Relaxed structures from a DFT study of these cases:
- Zn (P63/mmc)
- pseudomorphic Zn on Ag(100)

They can include metastable forms and reference structures, such as a clean host or a free molecule. Learned potentials proposed many of the starting structures, and made any amorphous part.

Whole layers (Ag9Zn), relaxed in r2SCAN+rVV10 with the first 2 atoms held:
10
Lattice="2.8829 0 0 0 2.8829 0 0 0 38.3" pbc="T T F"
Ag 0 0 2
Ag 1.441 1.441 4.039
Ag 0 0 6.085
Ag 1.441 1.441 8.13
Ag 0 0 10.171
Ag 1.441 1.441 12.213
Ag 0 0 14.255
Ag 1.441 1.441 16.3
Ag 0 0 18.36
Zn 1.441 1.441 20.168

Whole layers (Ag9Zn), relaxed in PBEsol with the first 2 atoms held:
10
Lattice="2.8668 0 0 0 2.8668 0 0 0 38.0859" pbc="T T F"
Ag 0 0 1.989
Ag 1.433 1.433 4.016
Ag 0 0 6.051
Ag 1.433 1.433 8.085
Ag 0 0 10.117
Ag 1.433 1.433 12.149
Ag 0 0 14.18
Ag 1.433 1.433 16.214
Ag 0 0 18.26
Zn 1.433 1.433 20.065

Whole layers (Ag9Zn), relaxed in rev-vdW-DF2 with the first 2 atoms held:
10
Lattice="2.9051 0 0 0 2.9051 0 0 0 38.5961" pbc="T T F"
Ag 0 0 2.015
Ag 1.453 1.453 4.07
Ag 0 0 6.131
Ag 1.453 1.453 8.193
Ag 0 0 10.251
Ag 1.453 1.453 12.31
Ag 0 0 14.368
Ag 1.453 1.453 16.428
Ag 0 0 18.502
Zn 1.453 1.453 20.374

Whole layers (Ag9Zn), relaxed in RPBE with the first 2 atoms held:
10
Lattice="2.9775 0 0 0 2.9775 0 0 0 39.5578" pbc="T T F"
Ag 0 0 2.066
Ag 1.489 1.489 4.171
Ag 0 0 6.282
Ag 1.489 1.489 8.395
Ag 0 0 10.501
Ag 1.489 1.489 12.61
Ag 0 0 14.718
Ag 1.489 1.489 16.829
Ag 0 0 18.951
Zn 1.489 1.489 20.836

Whole layers (Ag9Zn2), relaxed in r2SCAN+rVV10 with the first 2 atoms held:
11
Lattice="2.8829 0 0 0 2.8829 0 0 0 38.3" pbc="T T F"
Ag 0 0 2
Ag 1.441 1.441 4.039
Ag 2.882 2.882 6.083
Ag 1.44 1.44 8.127
Ag 2.881 2.881 10.167
Ag 1.439 1.439 12.207
Ag 2.88 2.88 14.248
Ag 1.439 1.439 16.288
Ag 2.88 2.88 18.352
Zn 1.439 1.439 20.174
Zn 2.88 2.88 21.762

Whole layers (Ag9Zn2), relaxed in PBEsol with the first 2 atoms held:
11
Lattice="2.8668 0 0 0 2.8668 0 0 0 38.0859" pbc="T T F"
Ag 0 0 1.989
Ag 1.433 1.433 4.016
Ag 0.001 0.001 6.049
Ag 1.435 1.435 8.081
Ag 0.002 0.002 10.112
Ag 1.436 1.436 12.142
Ag 0.003 0.003 14.173
Ag 1.437 1.437 16.202
Ag 0.004 0.004 18.253
Zn 1.437 1.437 20.071
Zn 0.004 0.004 21.7

Whole layers (Ag9Zn2), relaxed in rev-vdW-DF2 with the first 2 atoms held:
11
Lattice="2.9051 0 0 0 2.9051 0 0 0 38.5961" pbc="T T F"
Ag 0 0 2.015
Ag 1.453 1.453 4.07
Ag 0.001 0.001 6.13
Ag 1.455 1.455 8.192
Ag 0.003 0.003 10.251
Ag 1.457 1.457 12.309
Ag 0.005 0.005 14.369
Ag 1.458 1.458 16.425
Ag 0.006 0.006 18.504
Zn 1.459 1.459 20.363
Zn 0.006 0.006 22.067

Whole layers (Ag9Zn2), relaxed in RPBE with the first 2 atoms held:
11
Lattice="2.9775 0 0 0 2.9775 0 0 0 39.5578" pbc="T T F"
Ag 0 0 2.066
Ag 1.489 1.489 4.171
Ag 0 0 6.283
Ag 1.49 1.49 8.397
Ag 0.001 0.001 10.507
Ag 1.49 1.49 12.616
Ag 0.002 0.002 14.727
Ag 1.491 1.491 16.834
Ag 0.002 0.002 18.963
Zn 1.491 1.491 20.853
Zn 0.002 0.002 22.564

Whole layers (Ag9Zn3), relaxed in r2SCAN+rVV10 with the first 2 atoms held:
12
Lattice="2.8829 0 0 0 2.8829 0 0 0 38.3" pbc="T T F"
Ag 0 0 2
Ag 1.441 1.441 4.039
Ag 2.883 2.883 6.086
Ag 1.441 1.441 8.133
Ag 2.882 2.882 10.175
Ag 1.44 1.44 12.215
Ag 2.882 2.882 14.257
Ag 1.44 1.44 16.299
Ag 2.881 2.881 18.365
Zn 1.44 1.44 20.202
Zn 2.881 2.881 21.903
Zn 1.44 1.44 23.566

Whole layers (Ag9Zn3), relaxed in PBEsol with the first 2 atoms held:
12
Lattice="2.8668 0 0 0 2.8668 0 0 0 38.0859" pbc="T T F"
Ag 0 0 1.989
Ag 1.433 1.433 4.016
Ag 0 0 6.05
Ag 1.434 1.434 8.085
Ag 0.001 0.001 10.116
Ag 1.435 1.435 12.147
Ag 0.002 0.002 14.178
Ag 1.435 1.435 16.209
Ag 0.002 0.002 18.266
Zn 1.436 1.436 20.102
Zn 0.002 0.002 21.831
Zn 1.436 1.436 23.541

Whole layers (Ag9Zn3), relaxed in rev-vdW-DF2 with the first 2 atoms held:
12
Lattice="2.9051 0 0 0 2.9051 0 0 0 38.5961" pbc="T T F"
Ag 0 0 2.015
Ag 1.453 1.453 4.07
Ag 0 0 6.131
Ag 1.452 1.452 8.193
Ag 2.905 2.905 10.25
Ag 1.452 1.452 12.306
Ag 2.905 2.905 14.363
Ag 1.452 1.452 16.42
Ag 2.904 2.904 18.501
Zn 1.452 1.452 20.373
Zn 2.904 2.904 22.134
Zn 1.451 1.451 23.92

Whole layers (Ag9Zn3), relaxed in RPBE with the first 2 atoms held:
12
Lattice="2.9775 0 0 0 2.9775 0 0 0 39.5578" pbc="T T F"
Ag 0 0 2.066
Ag 1.489 1.489 4.171
Ag 0 0 6.284
Ag 1.489 1.489 8.398
Ag 0 0 10.507
Ag 1.489 1.489 12.614
Ag 0.001 0.001 14.723
Ag 1.489 1.489 16.831
Ag 0.001 0.001 18.965
Zn 1.489 1.489 20.868
Zn 0.001 0.001 22.663
Zn 1.489 1.489 24.466

Whole layers (Ag9Zn), relaxed in r2SCAN+rVV10 with the first 2 atoms held:
10
Lattice="2.8829 0 0 0 2.8829 0 0 0 38.3" pbc="T T F"
Ag 0 0 2
Ag 1.441 1.441 4.039
Ag 0 0 6.087
Ag 1.441 1.441 8.135
Ag 0 0 10.177
Ag 1.441 1.441 12.219
Ag 0 0 14.26
Ag 1.441 1.441 16.329
Zn 0 0 18.156
Ag 1.441 1.441 19.921

Whole layers (Ag9Zn), relaxed in PBEsol with the first 2 atoms held:
10
Lattice="2.8668 0 0 0 2.8668 0 0 0 38.0859" pbc="T T F"
Ag 0 0 1.989
Ag 1.433 1.433 4.016
Ag 0 0 6.05
Ag 1.433 1.433 8.084
Ag 0 0 10.113
Ag 1.433 1.433 12.144
Ag 0 0 14.172
Ag 1.433 1.433 16.231
Zn 0 0 18.055
Ag 1.433 1.433 19.817

Whole layers (Ag9Zn), relaxed in rev-vdW-DF2 with the first 2 atoms held:
10
Lattice="2.9051 0 0 0 2.9051 0 0 0 38.5961" pbc="T T F"
Ag 0 0 2.015
Ag 1.453 1.453 4.07
Ag 0 0 6.13
Ag 1.453 1.453 8.191
Ag 0 0 10.247
Ag 1.453 1.453 12.304
Ag 0 0 14.359
Ag 1.453 1.453 16.446
Zn 0 0 18.303
Ag 1.453 1.453 20.105

Whole layers (Ag9Zn), relaxed in RPBE with the first 2 atoms held:
10
Lattice="2.9775 0 0 0 2.9775 0 0 0 39.5578" pbc="T T F"
Ag 0 0 2.066
Ag 1.489 1.489 4.171
Ag 0 0 6.283
Ag 1.489 1.489 8.396
Ag 0 0 10.502
Ag 1.489 1.489 12.61
Ag 0 0 14.715
Ag 1.489 1.489 16.851
Zn 0 0 18.738
Ag 1.489 1.489 20.562
